Relaxed structures from a DFT study of these cases:
- Fe on In's site with added H near the interface of amorphous Al2O3 on bixbyite In2O3(001)
- Fe on In's site near the interface of amorphous Al2O3 on bixbyite In2O3(001)

They can include metastable forms and reference structures, such as a clean host or a free molecule. Learned potentials proposed many of the starting structures, and made any amorphous part.

A periodic cell (Al44FeIn47O138, charge +2, net moment 3 μB), relaxed in HSE06:
230
Lattice="10.1571 0 0 0 10.1571 0 0 0 26.5713" pbc="T T T"
O 9.665 3.195 0.018
O 6.679 4.088 0.112
O 2.109 4.519 0.152
O 3.887 9.351 0.351
In 0.203 4.933 1.013
In 2.628 7.737 1.012
In 0.219 9.803 1.089
In 7.962 2.703 1.19
In 2.772 2.779 1.187
In 5.337 5.406 1.196
In 7.644 7.72 1.19
In 5.261 0.492 1.316
O 9.329 1.221 2.112
O 1.217 6.404 2.143
O 4.269 3.988 2.212
O 6.346 9.073 2.152
O 4.013 6.746 2.32
O 1.717 9.142 2.44
O 8.832 4.142 2.507
O 6.786 6.297 2.522
O 9.1 8.639 2.497
O 3.679 1.311 2.569
O 6.533 1.703 2.611
O 1.43 3.617 2.614
In 2.7 5.212 3.317
In 7.86 0.113 3.361
In 10.043 2.685 3.693
In 0.508 7.737 3.682
In 5.549 7.721 3.679
In 4.957 2.659 3.772
In 2.689 0.142 4.015
In 7.83 5.209 4.064
O 1.391 1.71 4.845
O 6.484 3.66 4.841
O 4.045 8.707 4.75
O 8.798 1.272 4.886
O 3.702 4.123 4.905
O 1.767 6.341 4.874
O 9.142 6.793 4.851
O 6.827 9.168 4.868
O 1.29 9.106 5.229
O 4.138 1.322 5.289
O 9.251 4.028 5.278
O 6.373 6.42 5.253
In 0.198 0.506 6.243
In 2.735 2.7 6.241
In 7.824 2.685 6.244
In 0.206 5.571 6.239
In 2.725 7.763 6.212
In 7.793 7.77 6.235
In 5.272 9.957 6.213
In 5.265 4.886 6.251
O 6.391 1.344 7.194
O 1.318 4.044 7.227
O 4.144 6.428 7.207
O 9.222 9.133 7.191
O 3.691 9.194 7.541
O 1.752 1.292 7.595
O 6.86 4.113 7.582
O 8.797 6.368 7.649
O 1.387 6.812 7.64
O 6.457 8.741 7.637
O 9.154 1.749 7.699
O 4.074 3.664 7.683
In 7.796 0.152 8.426
In 2.719 5.242 8.451
In 4.922 7.786 8.75
In 10.021 7.792 8.741
In 0.542 2.726 8.795
In 5.62 2.688 8.775
In 2.719 0.166 9.092
In 7.813 5.217 9.128
O 4.043 1.744 9.925
O 6.505 6.808 9.857
O 1.358 8.759 9.882
O 8.756 9.103 9.94
O 6.854 1.286 9.954
O 9.251 3.742 10.032
O 1.684 4.2 10.014
O 3.703 6.392 9.959
O 6.413 4.057 10.317
O 4.12 9.159 10.301
O 1.271 1.347 10.355
O 9.357 6.248 10.491
In 5.202 0.557 11.323
In 2.666 2.708 11.305
In 7.812 2.731 11.319
Fe 0.126 4.915 11.332
In 5.265 5.595 11.286
In 2.716 7.828 11.26
In 7.71 7.805 11.337
In 0.134 9.981 11.317
O 4.102 4.052 12.154
O 1.113 6.303 12.238
O 6.276 9.159 12.228
O 9.175 1.376 12.381
O 6.403 1.841 12.629
O 1.207 3.746 12.574
O 8.798 4.212 12.608
O 6.763 6.383 12.618
O 9.097 8.77 12.645
O 3.977 6.875 12.681
O 1.678 9.104 12.655
O 3.559 1.343 12.831
In 2.689 5.279 13.34
In 7.658 0.15 13.437
In 4.882 2.753 13.848
In 0.388 7.704 13.809
In 9.959 2.771 13.909
In 5.463 7.766 13.949
In 7.851 5.329 14.159
In 2.508 0.082 14.269
O 3.737 4.261 14.781
O 8.89 6.995 14.869
O 6.949 8.969 14.857
O 4.124 9.097 14.98
O 1.03 1.469 15.057
O 6.682 3.604 15.059
O 8.639 1.155 15.185
O 5.761 1.29 15.183
O 6.057 6.158 15.246
O 2.027 6.337 15.172
O 9.32 4.179 15.345
O 1.055 8.96 15.4
Al 7.218 2.036 15.78
Al 7.97 8.097 15.929
Al 4.727 0.202 16.068
Al 10.101 0.209 16.081
O 3.291 1.208 16.27
Al 5.994 4.752 16.252
Al 3.034 4.965 16.265
O 1.577 3.925 16.437
Al 1.653 7.34 16.645
Al 1.869 2.139 16.742
Al 0.018 4.795 16.753
O 9.095 9.087 16.899
O 4.586 4.114 17.115
O 0.115 6.528 17.221
O 7.021 7.636 17.335
O 7.439 4.891 17.372
O 0.579 1.121 17.522
O 7.277 2.113 17.542
O 2.959 6.243 17.548
O 5.587 9.979 17.527
O 1.398 8.563 17.965
Al 9.802 8.147 18.324
Al 7.974 3.503 18.431
O 9.744 3.98 18.372
Al 7.455 6.326 18.382
O 2.381 2.829 18.506
Al 5.84 8.417 18.484
Al 4.106 3.243 18.574
Al 6.479 0.877 18.7
O 4.139 8.187 18.922
Al 0.698 0.729 19.264
Al 3.692 6.409 19.282
O 5.963 6.54 19.255
Al 2.538 8.76 19.271
O 4.959 1.849 19.369
O 8.757 6.971 19.426
Al 1.053 3.594 19.462
O 6.795 9.442 19.564
O 9.7 9.538 19.6
O 6.868 3.962 19.706
O 4.162 4.606 19.681
O 2.392 0.281 19.756
O 7.663 1.484 20.012
O 2.135 7.255 20.095
O 0.235 2.188 20.204
O 1.78 4.726 20.619
Al 5.856 5.32 20.6
Al 8.199 9.886 20.636
Al 3.887 1.023 20.759
Al 6.456 2.596 20.9
O 4.323 6.356 21.18
Al 8.456 6.82 21.229
Al 1.502 6.313 21.44
O 3.045 2.435 21.52
Al 3.575 4.229 21.472
Al 9.267 2.306 21.637
O 5.513 1.227 21.711
O 7.174 5.764 21.745
O 5.389 3.951 21.774
O 7.866 8.422 21.783
O 3.695 9.5 21.762
O 9.947 6.155 21.949
O 9.119 0.567 22.034
O 7.746 3.032 22.061
Al 3.949 7.743 22.176
O 0.17 3.393 22.603
O 2.31 7.313 22.725
Al 1.861 2.801 22.913
O 1.456 0.922 22.981
Al 6.822 4.236 23.084
O 2.773 4.464 23.057
Al 2.908 10.132 23.204
Al 6.97 8.341 23.334
Al 10.112 0.059 23.405
Al 5.695 1.169 23.447
Al 9.875 4.98 23.377
O 5.226 7.823 23.462
O 0.068 8.552 23.964
O 6.89 10.039 23.999
O 4.096 0.871 24.141
O 6.187 2.697 24.13
O 8.316 4.722 24.126
O 5.915 5.329 24.275
O 0.845 5.819 24.492
O 7.87 7.356 24.463
Al 1.723 7.592 24.477
O 2.548 9.216 24.618
O 1.707 3 24.685
O 9.474 1.037 24.804
Al 2.448 4.773 24.934
Al 4.919 6.669 24.853
O 3.19 6.625 25.222
Al 7.428 5.73 25.346
Al 7.895 0.395 25.394
Al 9.402 7.774 25.404
Al 0.496 2.166 25.609
O 4.292 4.313 25.567
Al 5.569 2.964 25.748
Al 3.235 0.355 25.756
O 6.019 6.791 26.311
O 0.894 8.004 26.307
O 8.581 9.18 26.34
O 6.871 1.36 26.43
O 4.276 1.86 26.497
O 8.792 6.336 26.544
O 1.609 1.058 26.553

A periodic cell (Al44FeIn47O138, charge -1, net moment 4 μB), relaxed in HSE06:
230
Lattice="10.1571 0 0 0 10.1571 0 0 0 26.5713" pbc="T T T"
O 6.433 3.987 0.179
O 1.935 4.479 0.25
O 3.865 9.483 0.363
In 2.669 7.776 0.965
In 7.862 2.684 1.134
In 0.084 4.94 1.101
In 0.205 9.838 1.089
In 7.612 7.755 1.161
In 5.282 0.57 1.262
In 2.707 2.789 1.254
In 5.354 5.435 1.282
O 9.305 1.241 2.105
O 1.193 6.429 2.143
O 6.31 9.091 2.136
O 4.184 4.044 2.246
O 4.004 6.793 2.333
O 1.711 9.169 2.419
O 8.731 4.131 2.486
O 6.795 6.343 2.532
O 9.074 8.665 2.479
O 3.655 1.341 2.559
O 6.488 1.727 2.635
O 1.359 3.635 2.683
In 7.82 0.125 3.346
In 2.649 5.242 3.337
In 9.974 2.672 3.705
In 0.48 7.757 3.666
In 5.521 7.765 3.688
In 4.908 2.681 3.785
In 2.661 0.155 4.014
In 7.788 5.224 4.079
O 1.348 1.701 4.842
O 6.441 3.68 4.832
O 9.102 6.808 4.801
O 4 8.725 4.763
O 8.744 1.275 4.872
O 3.655 4.134 4.917
O 1.725 6.363 4.881
O 6.786 9.186 4.859
O 6.316 6.437 5.238
O 1.251 9.112 5.212
O 4.095 1.332 5.284
O 9.203 4.035 5.259
In 0.154 5.587 6.242
In 2.669 7.775 6.239
In 7.755 7.778 6.232
In 5.226 9.969 6.231
In 0.157 0.497 6.252
In 2.682 2.704 6.256
In 7.777 2.702 6.255
In 5.218 4.901 6.267
O 6.34 1.364 7.184
O 1.266 4.05 7.204
O 4.089 6.439 7.204
O 9.182 9.115 7.182
O 8.727 6.354 7.542
O 3.64 9.208 7.548
O 1.715 1.287 7.595
O 9.124 1.725 7.636
O 6.797 4.131 7.561
O 1.331 6.816 7.648
O 6.405 8.757 7.625
O 4.029 3.665 7.679
In 7.758 0.174 8.418
In 2.667 5.235 8.468
In 0.489 2.729 8.808
In 5.576 2.713 8.8
In 4.859 7.795 8.77
In 9.942 7.763 8.793
In 2.674 0.169 9.126
In 7.798 5.237 9.122
O 9.09 3.658 9.849
O 6.411 6.827 9.831
O 6.792 1.293 9.941
O 4.017 1.733 9.936
O 1.328 8.757 9.886
O 8.728 9.224 9.932
O 1.707 4.127 9.993
O 3.638 6.39 9.961
O 6.361 4.072 10.305
O 9.182 6.431 10.326
O 4.078 9.153 10.324
O 1.256 1.355 10.355
In 5.2 0.539 11.329
In 2.666 2.706 11.343
In 7.816 2.744 11.29
Fe 0.146 4.914 11.268
In 5.251 5.614 11.281
In 2.662 7.802 11.309
In 7.744 7.777 11.271
In 0.121 10.002 11.305
O 4.155 4.038 12.167
O 6.301 9.142 12.216
O 1.251 6.434 12.338
O 9.185 1.366 12.38
O 6.436 1.818 12.631
O 8.78 4.133 12.623
O 6.798 6.375 12.599
O 9.098 8.77 12.631
O 4.035 6.875 12.682
O 1.68 9.207 12.656
O 3.641 1.307 12.846
O 1.416 3.632 12.777
In 7.686 0.133 13.417
In 2.716 5.26 13.362
In 4.929 2.748 13.835
In 0.4 7.727 13.763
In 10.019 2.769 13.863
In 5.524 7.749 13.909
In 7.901 5.306 14.115
In 2.566 0.066 14.267
O 3.87 4.297 14.809
O 8.928 6.98 14.857
O 6.982 8.962 14.869
O 4.167 9.054 14.983
O 1.056 1.404 15.07
O 6.727 3.575 15.077
O 8.672 1.106 15.207
O 5.795 1.263 15.216
O 6.154 6.17 15.249
O 9.349 4.148 15.337
O 2.131 6.268 15.255
O 1.105 8.882 15.43
Al 7.261 2.005 15.777
Al 7.992 8.057 15.928
Al 4.78 0.142 16.079
Al 10.13 0.168 16.069
Al 6.016 4.746 16.217
O 3.339 1.157 16.265
Al 3.059 4.94 16.27
O 1.616 3.863 16.422
Al 1.66 7.311 16.642
Al 1.908 2.077 16.702
Al 0.067 4.772 16.704
O 9.137 9.047 16.908
O 4.637 4.099 17.122
O 0.112 6.501 17.2
O 7.444 4.882 17.388
O 7.064 7.617 17.362
O 0.632 1.065 17.519
O 7.309 2.06 17.557
O 2.86 6.129 17.636
O 5.569 9.902 17.586
O 1.46 8.496 18.022
O 9.762 3.939 18.307
Al 9.859 8.127 18.339
Al 7.993 3.489 18.39
Al 7.58 6.324 18.391
O 2.451 2.761 18.47
Al 4.166 3.2 18.546
Al 5.855 8.306 18.57
Al 6.514 0.818 18.71
O 4.147 8.001 18.986
Al 0.759 0.696 19.252
Al 1.093 3.579 19.337
Al 2.595 8.706 19.345
O 5.016 1.82 19.387
Al 3.375 6.225 19.382
O 6.205 6.592 19.401
O 8.893 6.949 19.444
O 6.818 9.412 19.596
O 9.739 9.529 19.599
O 6.942 3.901 19.723
O 4.288 4.562 19.652
O 2.456 0.255 19.767
O 7.72 1.438 20.058
O 0.296 2.181 20.151
O 1.88 4.86 20.255
O 2.119 7.314 20.3
Al 5.942 5.304 20.587
Al 8.241 9.826 20.65
Al 3.926 1.015 20.772
Al 6.479 2.563 20.912
O 4.285 6.257 21.213
Al 8.562 6.777 21.243
Al 3.677 4.243 21.403
Al 9.242 2.255 21.533
O 3.094 2.474 21.512
Al 1.666 6.156 21.629
O 5.525 1.226 21.74
O 7.306 5.671 21.732
O 5.441 3.945 21.783
O 7.896 8.366 21.794
O 3.737 9.498 21.784
O 9.179 0.529 22.014
O 10.053 6.116 21.991
O 7.746 2.938 22.113
Al 3.983 7.716 22.191
O 0.133 3.383 22.478
O 2.485 4.67 22.685
Al 1.811 2.857 22.8
O 2.399 7.345 22.864
O 1.496 0.974 22.954
Al 6.937 4.24 23.082
Al 2.941 0.003 23.21
Al 6.94 8.304 23.336
Al 0.006 0.087 23.405
Al 9.966 4.951 23.388
Al 5.73 1.199 23.482
O 5.223 7.734 23.48
O 0.119 8.585 23.966
O 6.901 10.03 23.982
O 4.114 0.924 24.136
O 6.159 2.737 24.178
O 8.437 4.695 24.159
O 6.131 5.393 24.177
O 7.952 7.409 24.441
Al 1.764 7.704 24.544
O 1.629 3.156 24.581
O 0.862 5.874 24.552
O 2.507 9.352 24.662
O 9.489 1.061 24.786
Al 4.829 6.346 24.899
Al 2.316 4.86 25.143
Al 7.501 5.834 25.243
O 4.099 4.582 25.285
Al 7.925 0.355 25.383
Al 9.457 7.793 25.406
O 3.139 6.812 25.461
Al 0.464 2.261 25.583
Al 5.258 3.27 25.588
Al 3.226 0.478 25.761
O 6.025 6.715 26.295
O 0.886 8.082 26.333
O 8.618 9.159 26.324
O 4.209 2.008 26.444
O 1.586 1.178 26.533
O 6.942 1.163 26.532
O 8.792 6.356 26.541
O 9.572 3.222 26.568

A periodic cell (Al44FeHIn47O138, charge +4), relaxed in r2SCAN:
231
Lattice="10.1571 0 0 0 10.1571 0 0 0 26.5713" pbc="T T T"
O 9.731 3.263 0.037
O 2.806 4.42 0.028
O 6.64 4.053 0.141
O 3.907 9.318 0.316
In 2.648 7.728 0.971
In 10.146 4.999 1.091
In 0.213 9.777 1.064
In 7.946 2.671 1.188
In 5.324 5.375 1.215
In 7.59 7.718 1.164
In 5.284 0.448 1.309
In 2.783 2.608 1.269
O 1.233 6.348 2.041
O 9.337 1.216 2.085
O 6.334 9.049 2.174
O 4.269 3.924 2.265
O 3.998 6.719 2.316
O 1.72 9.102 2.421
O 1.385 3.634 2.455
O 8.778 4.125 2.524
O 6.782 6.277 2.525
O 9.095 8.61 2.469
O 3.705 1.22 2.596
O 6.542 1.677 2.617
In 2.715 5.169 3.301
In 7.863 0.079 3.362
In 0.501 7.709 3.649
In 10.037 2.666 3.671
In 5.534 7.689 3.687
In 4.968 2.611 3.805
In 2.675 0.094 4.032
In 7.795 5.199 4.091
O 1.39 1.715 4.81
O 1.746 6.311 4.827
O 9.132 6.775 4.822
O 4.029 8.674 4.754
O 8.791 1.254 4.872
O 6.472 3.64 4.857
O 3.67 4.096 4.929
O 6.816 9.149 4.87
O 1.263 9.081 5.217
O 4.113 1.296 5.309
O 9.258 3.999 5.27
O 6.349 6.4 5.266
In 0.176 0.482 6.228
In 7.805 2.662 6.243
In 0.186 5.556 6.229
In 2.706 7.743 6.201
In 7.786 7.753 6.226
In 5.257 9.928 6.218
In 2.716 2.678 6.257
In 5.242 4.867 6.265
O 6.357 1.331 7.194
O 4.123 6.417 7.202
O 9.212 9.107 7.188
O 1.297 4.037 7.286
O 3.666 9.177 7.541
O 1.719 1.273 7.588
O 6.83 4.093 7.586
O 8.779 6.351 7.611
O 1.369 6.802 7.624
O 6.441 8.709 7.637
O 9.116 1.716 7.686
O 4.029 3.655 7.724
In 7.769 0.115 8.406
In 2.696 5.254 8.436
In 0.485 2.688 8.78
In 5.586 2.667 8.785
In 4.901 7.769 8.756
In 10.004 7.774 8.752
In 2.709 0.151 9.09
In 7.807 5.212 9.108
O 6.812 1.224 9.947
O 4.003 1.737 9.949
O 6.476 6.798 9.875
O 1.349 8.765 9.878
O 8.746 9.123 9.949
O 9.24 3.728 9.997
O 3.667 6.337 9.957
O 1.537 4.284 10.145
O 6.426 4.025 10.331
O 4.109 9.128 10.311
O 1.247 1.369 10.352
O 9.374 6.249 10.399
In 7.834 2.636 11.218
Fe 0.199 4.937 11.192
In 5.176 0.522 11.345
In 5.262 5.565 11.287
In 2.691 7.787 11.268
In 7.713 7.817 11.324
In 0.141 9.976 11.323
In 2.632 2.661 11.375
H 8.156 5.125 12.046
O 4.084 4.023 12.138
O 1.161 6.321 12.185
O 6.259 9.111 12.267
O 9.197 1.443 12.403
O 8.872 4.515 12.375
O 6.434 1.843 12.608
O 1.172 3.732 12.603
O 6.932 6.215 12.556
O 4.049 6.855 12.67
O 9.097 8.788 12.658
O 1.693 9.115 12.656
O 3.582 1.315 12.854
In 2.665 5.27 13.323
In 7.657 0.162 13.454
In 4.906 2.77 13.84
In 0.422 7.676 13.799
In 10.051 2.715 13.965
In 5.432 7.798 13.99
In 2.523 0.059 14.29
In 7.865 5.392 14.319
O 3.771 4.294 14.767
O 8.911 7.059 14.915
O 6.942 8.99 14.878
O 4.119 9.094 15.045
O 1.084 1.442 15.101
O 6.713 3.621 15.058
O 2.007 6.356 15.141
O 8.678 1.179 15.189
O 5.788 1.292 15.159
O 6.033 6.17 15.242
O 9.374 4.218 15.274
O 1.063 8.95 15.414
Al 7.237 2.04 15.784
Al 7.985 8.163 15.965
Al 4.748 0.232 16.09
Al 10.134 0.207 16.12
Al 3.045 4.98 16.25
O 3.336 1.249 16.32
Al 5.974 4.755 16.258
O 1.591 3.93 16.41
Al 1.667 7.38 16.627
Al 0.051 4.818 16.744
Al 1.899 2.152 16.785
O 9.102 9.127 16.943
O 4.58 4.11 17.107
O 0.139 6.544 17.223
O 7.451 4.904 17.342
O 7.022 7.647 17.332
O 0.586 1.147 17.545
O 7.295 2.133 17.541
O 2.987 6.276 17.512
O 5.637 10.005 17.522
O 1.406 8.598 17.955
O 9.758 3.997 18.349
Al 7.991 3.522 18.43
Al 7.454 6.332 18.378
Al 9.823 8.154 18.351
O 2.381 2.859 18.514
Al 5.854 8.444 18.483
Al 4.111 3.25 18.571
Al 6.506 0.898 18.708
O 4.151 8.229 18.908
O 5.946 6.548 19.232
Al 0.696 0.75 19.287
Al 3.727 6.44 19.253
Al 2.548 8.793 19.258
O 4.979 1.869 19.367
O 8.757 6.977 19.427
Al 1.05 3.617 19.468
O 6.809 9.461 19.574
O 9.716 9.544 19.629
O 6.889 3.996 19.705
O 4.16 4.625 19.663
O 2.4 0.315 19.75
O 7.683 1.517 20.024
O 2.138 7.277 20.064
O 0.23 2.215 20.214
O 1.776 4.746 20.632
Al 5.857 5.345 20.6
Al 8.206 9.902 20.65
Al 3.892 1.037 20.746
Al 6.452 2.621 20.901
O 4.327 6.38 21.168
Al 8.448 6.84 21.232
Al 3.572 4.245 21.437
Al 1.478 6.352 21.4
O 3.038 2.449 21.508
Al 9.237 2.331 21.63
O 5.51 1.245 21.708
O 3.683 9.513 21.746
O 5.379 3.971 21.762
O 7.166 5.788 21.751
O 7.866 8.443 21.786
O 9.111 0.593 22.046
O 9.938 6.177 21.959
O 7.716 3.042 22.1
Al 3.942 7.759 22.165
O 0.165 3.408 22.6
O 2.292 7.316 22.709
Al 1.855 2.807 22.901
O 1.452 0.955 23.007
O 2.814 4.465 23.044
Al 6.783 4.271 23.098
Al 2.904 10.151 23.185
Al 6.951 8.372 23.32
Al 10.104 0.086 23.405
Al 5.683 1.204 23.442
Al 9.848 4.983 23.367
O 5.207 7.863 23.465
O 0.061 8.571 23.952
O 6.883 10.073 23.99
O 4.083 0.888 24.132
O 8.306 4.727 24.138
O 6.091 2.748 24.16
O 5.911 5.369 24.278
Al 1.704 7.628 24.449
O 0.836 5.804 24.512
O 7.862 7.391 24.454
O 2.541 9.227 24.6
O 1.688 3.078 24.694
O 9.472 1.064 24.823
Al 2.428 4.842 24.776
Al 4.916 6.696 24.846
O 3.167 6.635 25.175
Al 7.401 5.774 25.295
Al 7.888 0.403 25.383
Al 9.385 7.802 25.389
Al 0.504 2.187 25.603
Al 3.254 0.337 25.73
Al 5.533 2.934 25.805
O 4.134 4.4 25.856
O 6.009 6.809 26.326
O 0.88 8.009 26.287
O 8.564 9.189 26.333
O 6.862 1.359 26.424
O 1.623 1.069 26.545
O 4.275 1.806 26.506
O 8.767 6.342 26.531

A periodic cell (Al44FeHIn47O138, charge +4), relaxed in r2SCAN:
231
Lattice="10.1571 0 0 0 10.1571 0 0 0 26.5713" pbc="T T T"
O 9.744 3.255 0.034
O 2.82 4.413 0.03
O 6.652 4.048 0.138
O 3.925 9.308 0.315
In 2.666 7.718 0.968
In 0.009 4.992 1.085
In 0.23 9.765 1.063
In 7.962 2.664 1.185
In 5.345 5.37 1.22
In 7.61 7.71 1.164
In 5.304 0.44 1.305
In 2.8 2.599 1.267
O 1.252 6.34 2.038
O 9.355 1.206 2.08
O 6.355 9.042 2.172
O 4.29 3.914 2.256
O 4.019 6.713 2.315
O 1.404 3.63 2.449
O 1.74 9.094 2.417
O 8.798 4.118 2.518
O 6.806 6.269 2.526
O 9.116 8.597 2.472
O 3.728 1.214 2.589
O 6.563 1.669 2.616
In 2.737 5.163 3.297
In 7.885 0.071 3.362
In 10.058 2.66 3.664
In 0.525 7.702 3.651
In 5.564 7.683 3.688
In 4.992 2.606 3.799
In 2.7 0.09 4.023
In 7.829 5.192 4.088
O 4.059 8.676 4.741
O 1.414 1.711 4.796
O 1.776 6.31 4.822
O 9.164 6.767 4.839
O 8.816 1.25 4.866
O 6.503 3.632 4.85
O 3.702 4.095 4.917
O 6.846 9.136 4.871
O 1.291 9.08 5.211
O 4.137 1.292 5.301
O 9.285 3.994 5.264
O 6.392 6.392 5.262
In 0.203 0.482 6.215
In 2.739 2.678 6.242
In 7.834 2.655 6.241
In 0.22 5.547 6.234
In 2.743 7.749 6.188
In 7.815 7.735 6.237
In 5.287 9.927 6.211
In 5.291 4.855 6.254
O 6.387 1.324 7.188
O 4.182 6.429 7.168
O 9.238 9.107 7.172
O 1.33 4.029 7.262
O 3.704 9.175 7.532
O 1.74 1.272 7.577
O 6.885 4.088 7.59
O 1.412 6.808 7.611
O 6.477 8.703 7.632
O 9.14 1.702 7.684
O 4.076 3.652 7.689
O 8.833 6.341 7.665
In 7.795 0.104 8.411
In 2.78 5.275 8.383
In 10.048 7.802 8.719
In 0.499 2.68 8.774
In 5.612 2.664 8.776
In 4.957 7.764 8.756
In 2.741 0.163 9.071
In 7.859 5.166 9.155
O 6.82 1.206 9.934
O 4.018 1.756 9.945
O 3.738 6.366 9.937
O 6.541 6.775 9.872
O 1.379 8.779 9.858
O 8.772 9.074 9.943
O 1.641 4.305 9.976
O 9.309 3.695 10.08
O 6.416 4.008 10.327
O 4.147 9.154 10.285
O 1.274 1.374 10.358
O 9.382 6.141 10.552
Fe 0.499 5.034 11.091
In 7.811 2.596 11.235
In 5.181 0.534 11.346
In 5.292 5.573 11.305
In 2.755 7.839 11.256
In 0.156 9.958 11.327
In 2.636 2.649 11.378
In 7.713 7.796 11.356
H 8.756 4.688 12.131
O 1.302 6.358 12.06
O 4.029 4.049 12.151
O 6.271 9.137 12.248
O 9.193 1.359 12.383
O 1.056 3.861 12.486
O 6.385 1.813 12.618
O 6.8 6.37 12.657
O 4.042 6.878 12.672
O 9.112 8.748 12.657
O 1.7 9.123 12.653
O 8.391 4.053 12.766
O 3.54 1.35 12.868
In 7.654 0.145 13.448
In 2.688 5.346 13.368
In 0.413 7.714 13.839
In 4.893 2.774 13.858
In 9.919 2.782 13.921
In 5.447 7.791 13.98
In 2.479 0.103 14.304
In 7.77 5.401 14.322
O 3.721 4.298 14.795
O 8.867 7.056 14.915
O 6.92 9.008 14.893
O 1.854 6.497 15.022
O 4.087 9.091 15.024
O 1.027 1.553 15.071
O 6.654 3.612 15.114
O 8.628 1.193 15.185
O 5.738 1.293 15.178
O 9.337 4.247 15.328
O 5.963 6.161 15.31
O 1.002 9.064 15.401
Al 7.188 2.032 15.802
Al 7.97 8.172 15.966
Al 4.705 0.216 16.084
Al 10.073 0.261 16.102
O 3.276 1.232 16.295
Al 5.977 4.748 16.317
Al 3.101 4.879 16.347
O 1.581 3.97 16.444
Al 1.66 7.38 16.614
Al 1.848 2.166 16.752
Al 0.024 4.838 16.762
O 9.078 9.146 16.946
O 4.582 4.056 17.145
O 0.133 6.564 17.236
O 7.013 7.653 17.339
O 7.447 4.904 17.381
O 0.552 1.166 17.537
O 2.999 6.28 17.453
O 5.607 10.014 17.522
O 7.286 2.125 17.559
O 1.41 8.601 17.936
Al 9.818 8.165 18.334
Al 7.989 3.516 18.446
O 9.75 4.008 18.374
Al 7.445 6.345 18.388
O 2.364 2.845 18.512
Al 5.841 8.456 18.465
Al 4.093 3.208 18.612
Al 6.5 0.89 18.712
O 4.146 8.223 18.897
O 5.915 6.519 19.218
Al 2.541 8.783 19.248
Al 0.695 0.749 19.275
Al 3.757 6.438 19.251
O 4.968 1.839 19.385
O 8.746 6.984 19.431
Al 1.039 3.61 19.475
O 6.804 9.45 19.567
O 9.718 9.541 19.624
O 6.874 3.968 19.718
O 4.146 4.61 19.669
O 2.394 0.301 19.751
O 7.678 1.498 20.036
O 2.145 7.254 20.044
O 0.226 2.204 20.217
O 1.772 4.731 20.642
Al 5.857 5.325 20.604
Al 8.206 9.892 20.646
Al 3.89 1.013 20.759
Al 6.452 2.602 20.916
O 4.334 6.373 21.169
Al 8.451 6.834 21.233
Al 3.569 4.234 21.443
Al 1.48 6.344 21.39
O 3.039 2.435 21.51
Al 9.24 2.317 21.637
O 5.511 1.229 21.722
O 7.169 5.778 21.745
O 3.684 9.501 21.75
O 5.377 3.959 21.771
O 7.864 8.436 21.787
O 9.114 0.579 22.049
O 9.942 6.17 21.958
O 7.72 3.029 22.108
Al 3.949 7.748 22.169
O 0.168 3.395 22.606
O 2.294 7.307 22.702
Al 1.858 2.795 22.905
O 1.457 0.943 23.011
O 2.817 4.454 23.047
Al 6.787 4.26 23.101
Al 2.908 10.139 23.191
Al 6.956 8.364 23.324
Al 10.11 0.074 23.406
Al 9.854 4.974 23.365
Al 5.689 1.192 23.454
O 5.212 7.854 23.468
O 0.069 8.559 23.951
O 6.889 10.062 23.998
O 4.087 0.877 24.136
O 8.313 4.72 24.136
O 6.098 2.739 24.165
O 5.918 5.359 24.28
Al 1.711 7.616 24.447
O 0.843 5.794 24.512
O 7.87 7.381 24.454
O 2.549 9.214 24.604
O 1.699 3.067 24.697
O 9.482 1.052 24.826
Al 2.435 4.832 24.777
Al 4.924 6.686 24.849
O 3.174 6.626 25.172
Al 7.41 5.764 25.297
Al 7.9 0.391 25.387
Al 9.396 7.79 25.388
Al 0.516 2.174 25.605
Al 3.265 0.326 25.733
Al 5.535 2.937 25.805
O 4.14 4.391 25.845
O 6.019 6.801 26.326
O 0.89 7.996 26.287
O 8.578 9.176 26.334
O 6.877 1.348 26.429
O 1.637 1.057 26.545
O 4.288 1.799 26.504
O 8.778 6.331 26.529
